Relaxed structures from a DFT study of a vacancy on an inner site of S in free-standing monolayer TiS3

They can include metastable forms and reference structures, such as a clean host or a free molecule. Learned potentials proposed many of the starting structures, and made any amorphous part.

A slab (S143Ti48, charge +1, net moment 1 μB), relaxed in HSE06:
191
Lattice="20.373 0 0 0 20.0266 0 0 0 22" pbc="T T F"
S 3.403 1.479 8.149
S 16.971 1.48 8.148
S 3.402 3.509 8.148
S 16.97 3.51 8.149
S 0 1.48 8.184
S 6.785 1.482 8.178
S 10.187 1.482 8.176
S 13.589 1.482 8.178
S -0.001 3.509 8.183
S 6.784 3.506 8.178
S 10.186 3.507 8.176
S 13.588 3.507 8.178
S 0 6.503 8.184
S 3.382 6.487 8.185
S 6.785 6.489 8.169
S 10.187 6.488 8.168
S 13.588 6.488 8.169
S 16.991 6.488 8.184
S 0 8.527 8.167
S 3.393 8.511 8.166
S 6.79 8.512 8.171
S 10.187 8.512 8.171
S 13.584 8.512 8.171
S 16.98 8.512 8.167
S 0 11.496 8.166
S 3.398 11.496 8.166
S 6.792 11.496 8.167
S 10.187 11.496 8.167
S 13.581 11.496 8.167
S 16.975 11.496 8.166
S 0 13.519 8.166
S 3.398 13.519 8.166
S 6.792 13.519 8.167
S 10.187 13.519 8.167
S 13.581 13.519 8.167
S 16.975 13.52 8.166
S 0 16.488 8.167
S 3.393 16.503 8.167
S 6.79 16.503 8.171
S 10.187 16.503 8.171
S 13.584 16.503 8.171
S 16.98 16.504 8.166
S 0 18.512 8.184
S 3.382 18.527 8.184
S 6.785 18.527 8.169
S 10.187 18.527 8.168
S 13.588 18.527 8.169
S 16.991 18.528 8.185
Ti 1.733 2.495 9.598
Ti 18.64 2.494 9.598
Ti 1.701 12.508 9.649
Ti 18.672 12.508 9.649
Ti 5.098 2.494 9.658
Ti 8.49 2.494 9.659
Ti 11.883 2.494 9.659
Ti 15.275 2.494 9.658
Ti 1.698 7.523 9.656
Ti 5.096 7.502 9.656
Ti 8.49 7.5 9.654
Ti 11.884 7.5 9.654
Ti 15.277 7.502 9.656
Ti 18.675 7.523 9.656
Ti 5.098 12.508 9.652
Ti 8.49 12.508 9.653
Ti 11.883 12.508 9.653
Ti 15.276 12.508 9.652
Ti 1.698 17.492 9.656
Ti 5.096 17.513 9.656
Ti 8.49 17.515 9.654
Ti 11.884 17.515 9.654
Ti 15.277 17.513 9.656
Ti 18.675 17.492 9.656
S 5.093 10.002 10.549
S 8.489 10.001 10.549
S 11.884 10.001 10.549
S 15.28 10.002 10.549
S 5.093 15.013 10.549
S 8.489 15.015 10.549
S 11.884 15.015 10.549
S 15.28 15.014 10.549
S 1.655 0.042 10.574
S 5.082 0.001 10.551
S 15.291 0.001 10.551
S 18.718 0.043 10.574
S 1.655 4.946 10.574
S 18.718 4.947 10.573
S 5.082 4.987 10.551
S 8.486 4.992 10.552
S 11.887 4.992 10.552
S 15.291 4.987 10.551
S 1.699 10.012 10.55
S 18.674 10.012 10.55
S 1.699 15.003 10.55
S 18.674 15.003 10.55
S 8.486 20.023 10.552
S 11.887 20.023 10.552
S 3.336 2.494 11.42
S 6.774 2.494 11.42
S 10.187 2.494 11.419
S 13.599 2.494 11.42
S 17.037 2.494 11.42
S 3.388 7.495 11.41
S 6.788 7.495 11.412
S 10.187 7.495 11.412
S 13.585 7.495 11.412
S 16.985 7.495 11.41
S 0 7.555 11.423
S 0 12.508 11.411
S 3.397 12.508 11.41
S 6.792 12.508 11.41
S 10.187 12.508 11.411
S 13.581 12.508 11.41
S 16.976 12.508 11.41
S 0 17.46 11.423
S 3.388 17.52 11.41
S 6.788 17.52 11.412
S 10.187 17.52 11.412
S 13.585 17.52 11.412
S 16.985 17.52 11.41
Ti 3.4 5.006 12.311
Ti 6.792 4.991 12.31
Ti 10.187 4.992 12.311
Ti 13.581 4.991 12.31
Ti 16.973 5.006 12.311
Ti 0 5.202 12.304
Ti 0 10.031 12.316
Ti 3.399 10.011 12.307
Ti 6.793 10.003 12.307
Ti 10.187 10.002 12.308
Ti 13.58 10.003 12.307
Ti 16.974 10.011 12.307
Ti 0 14.984 12.315
Ti 3.399 15.004 12.307
Ti 6.793 15.012 12.307
Ti 10.187 15.013 12.308
Ti 13.58 15.012 12.307
Ti 16.974 15.004 12.307
Ti 0 19.813 12.304
Ti 3.4 20.009 12.311
Ti 6.792 20.024 12.31
Ti 10.187 20.023 12.311
Ti 13.581 20.024 12.31
Ti 16.973 20.009 12.311
S 1.632 0.99 13.719
S 18.743 0.988 13.721
S 1.631 4.001 13.722
S 18.741 3.999 13.718
S 5.063 0.998 13.802
S 8.481 1.004 13.8
S 11.892 1.005 13.8
S 15.311 0.998 13.802
S 5.063 3.991 13.802
S 8.481 3.984 13.8
S 11.892 3.984 13.8
S 15.31 3.991 13.802
S 1.744 6.023 13.849
S 5.113 6.014 13.786
S 8.492 6.008 13.788
S 11.881 6.008 13.788
S 15.261 6.014 13.786
S 1.692 9.001 13.787
S 5.088 8.995 13.794
S 8.487 8.992 13.794
S 11.886 8.992 13.794
S 15.285 8.995 13.794
S 18.68 8.999 13.785
S 1.706 11.024 13.802
S 5.098 11.019 13.791
S 8.49 11.016 13.791
S 11.883 11.016 13.791
S 15.276 11.019 13.79
S 18.668 11.022 13.804
S 1.705 13.993 13.805
S 5.098 13.996 13.79
S 8.49 13.999 13.791
S 11.883 13.999 13.791
S 15.275 13.996 13.79
S 18.667 13.991 13.803
S 1.693 16.016 13.784
S 5.088 16.02 13.795
S 8.487 16.023 13.794
S 11.886 16.023 13.794
S 15.285 16.02 13.794
S 18.681 16.014 13.786
S 5.113 19 13.785
S 8.492 19.007 13.788
S 11.881 19.007 13.788
S 15.26 19.001 13.785
S 18.629 18.993 13.849
S 18.631 6.02 13.852
S 1.742 18.995 13.852

A slab (S143Ti48, net moment 2 μB), relaxed in HSE06:
191
Lattice="20.373 0 0 0 20.0266 0 0 0 22" pbc="T T F"
S 3.404 1.479 8.148
S 16.969 3.51 8.148
S -0.001 1.479 8.186
S 6.787 1.481 8.176
S 10.187 1.482 8.176
S 13.587 1.482 8.177
S 16.968 1.479 8.151
S 0.001 3.509 8.183
S 3.406 3.509 8.151
S 6.787 3.506 8.177
S 10.186 3.507 8.176
S 13.587 3.508 8.176
S -0.001 6.502 8.178
S 3.385 6.487 8.18
S 6.787 6.487 8.168
S 10.187 6.487 8.168
S 13.586 6.488 8.169
S 16.987 6.487 8.182
S 0 8.527 8.163
S 3.394 8.512 8.163
S 6.79 8.512 8.168
S 10.186 8.512 8.168
S 13.583 8.512 8.168
S 16.979 8.512 8.162
S 0 11.495 8.164
S 3.398 11.495 8.164
S 6.793 11.495 8.166
S 10.187 11.495 8.167
S 13.58 11.496 8.167
S 16.974 11.496 8.165
S 0 13.52 8.164
S 3.399 13.52 8.165
S 6.793 13.52 8.167
S 10.186 13.52 8.167
S 13.58 13.521 8.166
S 16.975 13.52 8.165
S -0.001 16.488 8.165
S 3.394 16.504 8.162
S 6.79 16.503 8.168
S 10.187 16.504 8.169
S 13.584 16.504 8.169
S 16.979 16.504 8.164
S 0.001 18.513 8.178
S 3.386 18.529 8.182
S 6.787 18.528 8.169
S 10.187 18.529 8.168
S 13.587 18.529 8.168
S 16.988 18.529 8.181
Ti 1.735 2.493 9.599
Ti 18.639 2.496 9.6
Ti 1.701 12.507 9.649
Ti 18.672 12.508 9.649
Ti 5.101 2.493 9.66
Ti 8.491 2.494 9.662
Ti 11.882 2.495 9.663
Ti 15.273 2.496 9.661
Ti 1.698 7.521 9.653
Ti 5.096 7.501 9.656
Ti 8.489 7.499 9.655
Ti 11.883 7.5 9.656
Ti 15.277 7.503 9.657
Ti 18.674 7.522 9.653
Ti 5.098 12.507 9.653
Ti 8.491 12.508 9.654
Ti 11.882 12.508 9.654
Ti 15.275 12.508 9.653
Ti 1.698 17.493 9.654
Ti 5.096 17.513 9.657
Ti 8.49 17.516 9.656
Ti 11.884 17.517 9.656
Ti 15.277 17.514 9.657
Ti 18.675 17.495 9.654
S 1.699 10.013 10.548
S 5.093 10.002 10.548
S 8.489 10.002 10.549
S 11.884 10.002 10.549
S 15.279 10.003 10.548
S 18.674 10.014 10.548
S 1.699 15.001 10.549
S 5.094 15.012 10.548
S 8.489 15.014 10.549
S 11.884 15.014 10.549
S 15.28 15.013 10.548
S 18.674 15.002 10.549
S 1.654 0.036 10.572
S 5.083 0 10.551
S 15.29 0.002 10.551
S 18.719 0.037 10.572
S 1.655 4.951 10.57
S 5.083 4.987 10.55
S 8.486 4.993 10.553
S 11.887 4.994 10.553
S 15.29 4.989 10.551
S 18.718 4.953 10.57
S 8.486 20.022 10.553
S 11.887 20.022 10.553
S 3.334 2.493 11.42
S 6.775 2.494 11.423
S 10.187 2.495 11.421
S 13.598 2.495 11.423
S 17.039 2.495 11.42
S 3.388 7.496 11.407
S 6.788 7.496 11.412
S 10.186 7.498 11.412
S 13.584 7.497 11.412
S 16.985 7.497 11.408
S 0 7.556 11.419
S 0 12.507 11.409
S 3.397 12.507 11.408
S 6.792 12.507 11.41
S 10.186 12.508 11.411
S 13.581 12.508 11.41
S 16.976 12.508 11.408
S 0 17.459 11.42
S 3.388 17.518 11.409
S 6.789 17.518 11.412
S 10.187 17.518 11.412
S 13.584 17.519 11.412
S 16.985 17.52 11.409
Ti 13.58 -0.001 12.31
Ti 3.4 5.006 12.308
Ti 6.793 4.99 12.31
Ti 10.186 4.992 12.311
Ti 13.58 4.992 12.31
Ti 16.973 5.008 12.309
Ti 0 5.201 12.299
Ti 0 10.031 12.312
Ti 3.399 10.01 12.303
Ti 6.793 10.003 12.305
Ti 10.186 10.002 12.305
Ti 13.58 10.004 12.305
Ti 16.974 10.011 12.304
Ti 0 14.983 12.312
Ti 3.399 15.004 12.304
Ti 6.793 15.012 12.305
Ti 10.187 15.014 12.305
Ti 13.58 15.013 12.305
Ti 16.974 15.005 12.304
Ti 0 19.812 12.301
Ti 3.4 20.007 12.31
Ti 6.793 20.024 12.31
Ti 10.187 20.024 12.311
Ti 16.973 20.009 12.309
S 1.63 0.988 13.718
S 18.744 0.987 13.72
S 1.629 4 13.718
S 18.743 3.999 13.716
S 5.061 0.998 13.803
S 8.481 1.005 13.803
S 11.892 1.005 13.804
S 15.313 0.999 13.804
S 5.06 3.99 13.803
S 8.481 3.984 13.803
S 11.892 3.984 13.803
S 15.312 3.991 13.803
S 1.744 6.022 13.848
S 5.113 6.015 13.785
S 8.491 6.009 13.791
S 11.881 6.009 13.792
S 15.26 6.016 13.787
S 1.692 8.999 13.784
S 5.087 8.994 13.793
S 8.487 8.991 13.793
S 11.886 8.991 13.793
S 15.286 8.994 13.793
S 18.68 8.999 13.783
S 1.706 11.024 13.801
S 5.097 11.018 13.79
S 8.489 11.016 13.791
S 11.883 11.016 13.791
S 15.276 11.019 13.79
S 18.667 11.023 13.803
S 1.706 13.991 13.803
S 5.098 13.996 13.79
S 8.49 14 13.791
S 11.884 14 13.791
S 15.276 13.997 13.79
S 18.667 13.99 13.802
S 1.693 16.015 13.783
S 5.087 16.021 13.793
S 8.487 16.024 13.793
S 11.886 16.025 13.794
S 15.286 16.022 13.793
S 18.681 16.015 13.785
S 5.114 19 13.787
S 8.492 19.007 13.792
S 11.881 19.007 13.792
S 15.259 19.001 13.786
S 18.628 18.992 13.85
S 18.63 6.022 13.851
S 1.744 18.992 13.852

A slab (S143Ti48, charge +2), relaxed in rev-vdW-DF2:
191
Lattice="20.3789 0 0 0 19.9702 0 0 0 22" pbc="T T F"
S 3.455 1.454 8.118
S 16.924 1.454 8.118
S 3.454 3.52 8.118
S 16.925 3.52 8.118
S 0 1.454 8.244
S 6.812 1.457 8.173
S 10.19 1.457 8.179
S 13.567 1.457 8.174
S 0 3.519 8.244
S 6.81 3.516 8.173
S 10.189 3.516 8.178
S 13.568 3.516 8.173
S 3.383 6.449 8.193
S 16.995 6.449 8.192
S 0 6.463 8.186
S 6.787 6.454 8.168
S 10.189 6.453 8.168
S 13.591 6.454 8.168
S 0 8.518 8.168
S 3.395 8.502 8.164
S 6.794 8.509 8.171
S 10.189 8.507 8.171
S 13.584 8.509 8.17
S 16.984 8.503 8.164
S 0 11.445 8.167
S 3.399 11.445 8.167
S 6.795 11.445 8.168
S 10.189 11.445 8.168
S 13.584 11.445 8.168
S 16.979 11.445 8.167
S 0 13.498 8.165
S 3.4 13.499 8.167
S 6.795 13.499 8.168
S 10.189 13.499 8.168
S 13.584 13.499 8.168
S 16.979 13.499 8.167
S 0 16.427 8.17
S 3.395 16.442 8.164
S 6.794 16.435 8.171
S 10.19 16.437 8.171
S 13.585 16.435 8.171
S 16.985 16.442 8.165
S 0.001 18.481 8.185
S 3.385 18.496 8.192
S 6.788 18.49 8.168
S 10.19 18.492 8.167
S 13.591 18.49 8.167
S 16.995 18.496 8.192
Ti 1.832 2.487 9.568
Ti 18.547 2.488 9.568
Ti 5.146 2.487 9.666
Ti 8.506 2.487 9.675
Ti 11.873 2.487 9.675
Ti 15.233 2.487 9.665
Ti 1.7 7.501 9.671
Ti 5.103 7.484 9.669
Ti 8.494 7.481 9.667
Ti 11.884 7.481 9.667
Ti 15.276 7.485 9.669
Ti 18.678 7.501 9.67
Ti 1.702 12.472 9.662
Ti 5.1 12.472 9.666
Ti 8.494 12.472 9.666
Ti 11.885 12.472 9.666
Ti 15.279 12.472 9.666
Ti 18.677 12.472 9.662
Ti 1.7 17.444 9.671
Ti 18.679 17.445 9.671
Ti 5.103 17.46 9.669
Ti 8.494 17.463 9.667
Ti 11.885 17.463 9.667
Ti 15.276 17.46 9.669
S 5.092 0.003 10.561
S 15.286 0.003 10.561
S 1.665 0.083 10.579
S 18.712 0.084 10.579
S 1.666 4.889 10.579
S 18.713 4.892 10.578
S 5.092 4.971 10.562
S 8.491 4.978 10.568
S 11.888 4.978 10.567
S 15.287 4.971 10.561
S 1.7 9.982 10.565
S 5.095 9.973 10.564
S 8.491 9.972 10.565
S 11.887 9.973 10.565
S 15.284 9.973 10.564
S 18.678 9.983 10.565
S 1.7 14.962 10.565
S 5.095 14.972 10.564
S 8.492 14.972 10.565
S 11.888 14.972 10.565
S 15.284 14.972 10.564
S 18.679 14.963 10.565
S 8.49 19.966 10.568
S 11.888 19.967 10.568
S 3.34 2.487 11.445
S 17.039 2.487 11.444
S 3.389 7.468 11.445
S 16.989 7.468 11.444
S 0 12.473 11.447
S 3.397 12.472 11.447
S 6.794 12.472 11.449
S 10.19 12.472 11.449
S 13.585 12.473 11.448
S 16.982 12.473 11.447
S 3.39 17.477 11.445
S 16.99 17.477 11.445
S 6.775 2.487 11.468
S 10.189 2.487 11.469
S 13.604 2.487 11.467
S -0.001 7.535 11.458
S 6.791 7.473 11.451
S 10.189 7.475 11.451
S 13.588 7.474 11.45
S 0.001 17.41 11.459
S 6.792 17.471 11.451
S 10.19 17.47 11.451
S 13.588 17.471 11.451
Ti 3.42 4.99 12.347
Ti 16.959 4.991 12.346
Ti 0 5.195 12.326
Ti 3.401 9.981 12.345
Ti 6.797 9.977 12.347
Ti 10.189 9.977 12.348
Ti 13.582 9.977 12.347
Ti 16.977 9.982 12.344
Ti 3.402 14.964 12.345
Ti 6.797 14.968 12.347
Ti 10.19 14.969 12.348
Ti 13.582 14.969 12.347
Ti 16.978 14.964 12.345
Ti 0.001 19.751 12.326
Ti 3.42 19.954 12.347
Ti 16.959 19.955 12.346
Ti 6.804 4.98 12.354
Ti 10.19 4.982 12.356
Ti 13.575 4.981 12.353
Ti 0 10.002 12.353
Ti 0 14.943 12.353
Ti 6.804 19.964 12.354
Ti 10.19 19.963 12.356
Ti 13.575 19.965 12.353
S 1.633 1.01 13.759
S 18.75 1.006 13.765
S 1.629 3.97 13.767
S 18.748 3.964 13.757
S 5.116 6.015 13.839
S 8.496 6.013 13.846
S 11.884 6.013 13.846
S 15.264 6.016 13.839
S 8.49 8.95 13.847
S 11.889 8.95 13.847
S 1.693 8.957 13.838
S 5.09 8.951 13.845
S 15.288 8.951 13.845
S 18.684 8.954 13.834
S 5.098 11.005 13.842
S 8.492 11.004 13.844
S 11.887 11.004 13.844
S 15.281 11.005 13.842
S 5.098 13.94 13.842
S 8.492 13.941 13.844
S 11.887 13.941 13.844
S 15.281 13.941 13.842
S 1.695 15.992 13.834
S 5.09 15.994 13.846
S 8.49 15.995 13.847
S 11.889 15.995 13.847
S 15.289 15.994 13.845
S 18.686 15.989 13.837
S 5.114 18.929 13.839
S 8.494 18.932 13.846
S 11.883 18.932 13.845
S 15.263 18.929 13.838
S 5.072 1.014 13.853
S 8.487 1.017 13.858
S 11.893 1.017 13.858
S 15.309 1.015 13.853
S 5.071 3.96 13.853
S 8.486 3.957 13.858
S 11.893 3.957 13.857
S 15.308 3.96 13.852
S 1.745 6.021 13.875
S 18.637 6.016 13.881
S 1.706 11.01 13.852
S 18.673 11.007 13.856
S 1.706 13.939 13.856
S 18.672 13.936 13.852
S 1.742 18.929 13.882
S 18.633 18.924 13.876

A slab (S143Ti48, charge +1, net moment 1 μB), relaxed in rev-vdW-DF2:
191
Lattice="20.3789 0 0 0 19.9702 0 0 0 22" pbc="T T F"
S 3.428 1.455 8.122
S 16.951 1.455 8.122
S 3.428 3.52 8.122
S 16.951 3.52 8.122
S 0 13.499 8.15
S 0 1.455 8.218
S 6.799 1.458 8.163
S 10.189 1.458 8.166
S 13.58 1.458 8.163
S 0 3.518 8.212
S 6.798 3.517 8.163
S 10.189 3.516 8.166
S 13.58 3.517 8.163
S 3.386 6.447 8.172
S 16.992 6.447 8.172
S -0.001 6.457 8.168
S 6.788 6.451 8.157
S 10.189 6.451 8.156
S 13.59 6.451 8.157
S 0.001 8.512 8.153
S 3.395 8.502 8.155
S 6.794 8.507 8.159
S 10.19 8.507 8.159
S 13.586 8.507 8.158
S 16.985 8.502 8.154
S 0 11.444 8.152
S 3.399 11.445 8.152
S 6.794 11.445 8.155
S 10.189 11.444 8.155
S 13.584 11.445 8.155
S 16.98 11.445 8.152
S 3.399 13.5 8.152
S 6.794 13.5 8.155
S 10.189 13.5 8.155
S 13.584 13.5 8.155
S 16.98 13.5 8.152
S -0.001 16.432 8.154
S 3.393 16.443 8.154
S 6.793 16.438 8.158
S 10.189 16.437 8.159
S 13.585 16.438 8.158
S 16.985 16.442 8.155
S 0.001 18.487 8.167
S 3.387 18.498 8.172
S 6.789 18.493 8.156
S 10.19 18.493 8.156
S 13.59 18.493 8.156
S 16.993 18.498 8.171
Ti 1.792 2.488 9.587
Ti 18.587 2.488 9.587
Ti 1.701 12.472 9.648
Ti 18.678 12.472 9.648
Ti 5.124 2.487 9.657
Ti 8.499 2.487 9.662
Ti 11.88 2.487 9.662
Ti 15.255 2.487 9.657
Ti 1.698 7.491 9.658
Ti 5.099 7.481 9.657
Ti 8.493 7.479 9.656
Ti 11.886 7.479 9.656
Ti 15.28 7.481 9.657
Ti 18.681 7.491 9.658
Ti 5.098 12.472 9.653
Ti 8.493 12.472 9.654
Ti 11.886 12.472 9.654
Ti 15.281 12.472 9.653
Ti 1.698 17.454 9.658
Ti 5.099 17.464 9.657
Ti 8.493 17.466 9.656
Ti 11.886 17.466 9.656
Ti 15.28 17.464 9.657
Ti 18.681 17.454 9.658
S 1.699 9.981 10.548
S 5.095 9.974 10.549
S 15.284 9.974 10.549
S 18.679 9.982 10.548
S 1.699 14.963 10.547
S 5.095 14.971 10.549
S 15.284 14.971 10.549
S 18.679 14.963 10.547
S 5.091 0.001 10.552
S 15.286 0.001 10.552
S 1.672 0.065 10.567
S 18.706 0.065 10.567
S 1.673 4.909 10.567
S 18.707 4.91 10.566
S 5.092 4.973 10.552
S 8.491 4.979 10.556
S 11.888 4.979 10.555
S 15.287 4.974 10.551
S 8.491 9.973 10.551
S 11.888 9.973 10.551
S 8.491 14.971 10.551
S 11.888 14.971 10.551
S 8.49 19.966 10.555
S 11.888 19.966 10.555
S 3.342 2.487 11.44
S 17.037 2.487 11.44
S 0 7.526 11.44
S 3.389 7.473 11.432
S 6.79 7.476 11.436
S 10.19 7.476 11.437
S 13.589 7.476 11.436
S 16.99 7.473 11.431
S 0 12.473 11.43
S 3.395 12.472 11.431
S 6.793 12.472 11.433
S 10.189 12.472 11.434
S 13.586 12.472 11.433
S 16.983 12.472 11.431
S 0 17.418 11.44
S 3.389 17.472 11.431
S 6.79 17.469 11.436
S 10.189 17.469 11.437
S 13.589 17.469 11.436
S 16.99 17.472 11.431
S 6.774 2.487 11.45
S 10.189 2.487 11.45
S 13.605 2.487 11.45
Ti 3.406 4.993 12.334
Ti 6.796 4.98 12.337
Ti 10.19 4.98 12.339
Ti 13.583 4.98 12.337
Ti 16.973 4.994 12.334
Ti 0 5.165 12.306
Ti 0 9.996 12.332
Ti 3.399 9.979 12.327
Ti 6.795 9.976 12.33
Ti 10.189 9.975 12.331
Ti 13.584 9.976 12.33
Ti 16.98 9.979 12.327
Ti 0 14.949 12.332
Ti 3.399 14.966 12.327
Ti 6.795 14.969 12.33
Ti 10.189 14.969 12.331
Ti 13.584 14.969 12.33
Ti 16.98 14.966 12.327
Ti 0 19.779 12.307
Ti 3.406 19.951 12.334
Ti 6.796 19.965 12.337
Ti 10.19 19.965 12.339
Ti 13.583 19.965 12.337
Ti 16.973 19.951 12.334
S 1.633 1.015 13.744
S 18.748 1.014 13.746
S 1.631 3.961 13.747
S 18.746 3.959 13.744
S 5.067 1.013 13.841
S 8.485 1.019 13.841
S 11.896 1.018 13.842
S 15.314 1.012 13.841
S 5.066 3.962 13.841
S 8.484 3.956 13.842
S 11.895 3.956 13.842
S 15.313 3.962 13.84
S 5.116 6.017 13.828
S 8.496 6.012 13.83
S 11.884 6.012 13.83
S 15.264 6.017 13.828
S 8.489 8.949 13.831
S 11.889 8.949 13.831
S 15.289 8.95 13.829
S 1.693 8.951 13.817
S 5.089 8.95 13.829
S 18.685 8.95 13.816
S 1.704 11.006 13.836
S 5.096 11.005 13.825
S 8.491 11.004 13.828
S 11.888 11.004 13.828
S 15.283 11.005 13.826
S 18.675 11.005 13.836
S 1.704 13.94 13.837
S 5.096 13.94 13.826
S 8.491 13.941 13.828
S 11.888 13.941 13.828
S 15.282 13.939 13.825
S 18.675 13.939 13.836
S 1.693 15.995 13.816
S 5.089 15.995 13.829
S 8.49 15.996 13.831
S 11.889 15.996 13.831
S 15.29 15.995 13.829
S 18.686 15.994 13.817
S 5.114 18.928 13.828
S 8.495 18.933 13.83
S 11.882 18.933 13.83
S 15.262 18.927 13.828
S 1.738 6.015 13.876
S 18.643 6.013 13.878
S 1.736 18.931 13.878
S 18.64 18.93 13.877

A slab (S143Ti48, net moment 2 μB), relaxed in rev-vdW-DF2:
191
Lattice="20.3789 0 0 0 19.9702 0 0 0 22" pbc="T T F"
S 3.423 1.455 8.129
S 16.956 1.455 8.13
S 3.424 3.52 8.13
S 16.955 3.519 8.13
S 3.394 8.503 8.15
S 16.985 8.503 8.149
S 0 11.443 8.147
S 3.399 11.444 8.148
S 16.979 11.444 8.149
S 0 13.5 8.146
S 3.4 13.501 8.149
S 16.979 13.501 8.149
S 3.393 16.443 8.149
S 16.985 16.442 8.15
S 0 18.487 8.149
S -0.001 1.456 8.216
S 6.799 1.458 8.159
S 10.189 1.458 8.162
S 13.58 1.458 8.159
S 0 3.52 8.211
S 6.799 3.517 8.16
S 10.19 3.516 8.162
S 13.58 3.516 8.159
S 3.392 6.447 8.163
S 16.986 6.447 8.163
S 0 6.456 8.151
S 6.791 6.451 8.153
S 10.189 6.45 8.154
S 13.587 6.45 8.154
S 0.001 8.513 8.151
S 6.793 8.507 8.153
S 10.19 8.507 8.154
S 13.586 8.507 8.153
S 6.795 11.444 8.151
S 10.189 11.444 8.152
S 13.584 11.444 8.152
S 6.795 13.501 8.152
S 10.189 13.501 8.152
S 13.584 13.5 8.151
S 0 16.43 8.155
S 6.792 16.438 8.153
S 10.189 16.438 8.154
S 13.586 16.437 8.154
S 3.393 18.499 8.165
S 6.791 18.494 8.154
S 10.19 18.495 8.154
S 13.588 18.494 8.154
S 16.986 18.499 8.164
Ti 1.779 2.489 9.596
Ti 18.6 2.49 9.597
Ti 1.701 12.472 9.647
Ti 18.678 12.472 9.647
Ti 5.122 2.487 9.657
Ti 8.498 2.487 9.662
Ti 11.881 2.487 9.662
Ti 15.257 2.487 9.657
Ti 1.698 7.485 9.652
Ti 5.098 7.48 9.655
Ti 8.493 7.479 9.655
Ti 11.886 7.479 9.655
Ti 15.28 7.48 9.655
Ti 18.681 7.486 9.651
Ti 5.098 12.472 9.651
Ti 8.493 12.472 9.653
Ti 11.886 12.472 9.653
Ti 15.281 12.472 9.651
Ti 1.697 17.46 9.653
Ti 5.098 17.465 9.655
Ti 8.492 17.465 9.655
Ti 11.886 17.465 9.655
Ti 15.28 17.465 9.656
Ti 18.681 17.46 9.652
S 5.092 4.975 10.55
S 15.287 4.975 10.55
S 1.699 9.98 10.544
S 5.095 9.974 10.545
S 8.491 9.974 10.548
S 11.888 9.974 10.548
S 15.284 9.974 10.546
S 18.68 9.981 10.544
S 1.699 14.964 10.544
S 5.095 14.97 10.546
S 8.491 14.971 10.548
S 11.888 14.971 10.548
S 15.284 14.97 10.546
S 18.68 14.964 10.544
S 5.091 0 10.55
S 15.287 0 10.55
S 1.671 0.051 10.56
S 18.706 0.05 10.56
S 1.673 4.924 10.558
S 18.705 4.925 10.558
S 8.491 4.98 10.554
S 11.888 4.98 10.554
S 8.49 19.965 10.554
S 11.888 19.965 10.553
S 3.341 2.488 11.44
S 6.775 2.487 11.449
S 10.19 2.487 11.448
S 13.604 2.487 11.449
S 17.037 2.488 11.44
S 0 7.518 11.431
S 3.39 7.473 11.427
S 6.791 7.476 11.433
S 10.19 7.477 11.434
S 13.588 7.476 11.433
S 16.99 7.473 11.427
S 0 12.472 11.427
S 3.396 12.472 11.427
S 6.793 12.472 11.43
S 10.189 12.473 11.432
S 13.586 12.472 11.43
S 16.983 12.472 11.427
S 0 17.426 11.433
S 3.39 17.472 11.427
S 6.791 17.469 11.434
S 10.189 17.468 11.434
S 13.588 17.469 11.434
S 16.989 17.471 11.427
Ti 3.404 4.993 12.329
Ti 6.796 4.979 12.333
Ti 10.19 4.98 12.335
Ti 13.583 4.98 12.333
Ti 16.975 4.993 12.329
Ti 0.001 5.143 12.3
Ti 0 9.992 12.325
Ti 3.398 9.977 12.321
Ti 6.794 9.975 12.325
Ti 10.19 9.975 12.327
Ti 13.585 9.975 12.325
Ti 16.981 9.978 12.321
Ti 0 14.952 12.326
Ti 3.398 14.967 12.321
Ti 6.794 14.97 12.325
Ti 10.189 14.97 12.327
Ti 13.585 14.97 12.326
Ti 16.981 14.967 12.321
Ti 0 19.799 12.302
Ti 3.404 19.952 12.33
Ti 6.796 19.966 12.334
Ti 10.189 19.966 12.335
Ti 13.583 19.966 12.333
Ti 16.975 19.952 12.33
S 1.633 1.019 13.741
S 18.745 1.018 13.742
S 1.633 3.954 13.74
S 18.744 3.952 13.736
S 5.066 1.014 13.839
S 8.485 1.019 13.84
S 11.895 1.019 13.84
S 15.313 1.013 13.839
S 5.066 3.961 13.838
S 8.484 3.956 13.84
S 11.895 3.956 13.84
S 15.313 3.961 13.838
S 5.115 6.018 13.824
S 8.496 6.013 13.828
S 11.883 6.013 13.829
S 15.264 6.018 13.825
S 1.692 8.949 13.815
S 5.088 8.949 13.826
S 8.489 8.949 13.829
S 11.89 8.948 13.828
S 15.29 8.949 13.826
S 18.686 8.947 13.813
S 1.704 11.006 13.829
S 5.096 11.005 13.822
S 8.491 11.005 13.825
S 11.888 11.005 13.825
S 15.283 11.005 13.822
S 18.676 11.004 13.832
S 1.704 13.94 13.832
S 5.096 13.939 13.822
S 8.491 13.94 13.825
S 11.887 13.94 13.825
S 15.283 13.939 13.822
S 18.675 13.939 13.831
S 1.692 15.997 13.814
S 5.088 15.995 13.826
S 8.489 15.997 13.829
S 11.89 15.997 13.829
S 15.291 15.995 13.827
S 18.687 15.996 13.814
S 5.115 18.928 13.824
S 8.495 18.932 13.828
S 11.882 18.932 13.828
S 15.263 18.927 13.824
S 1.736 6.011 13.868
S 18.644 6.01 13.871
S 1.736 18.932 13.87
S 18.642 18.931 13.87
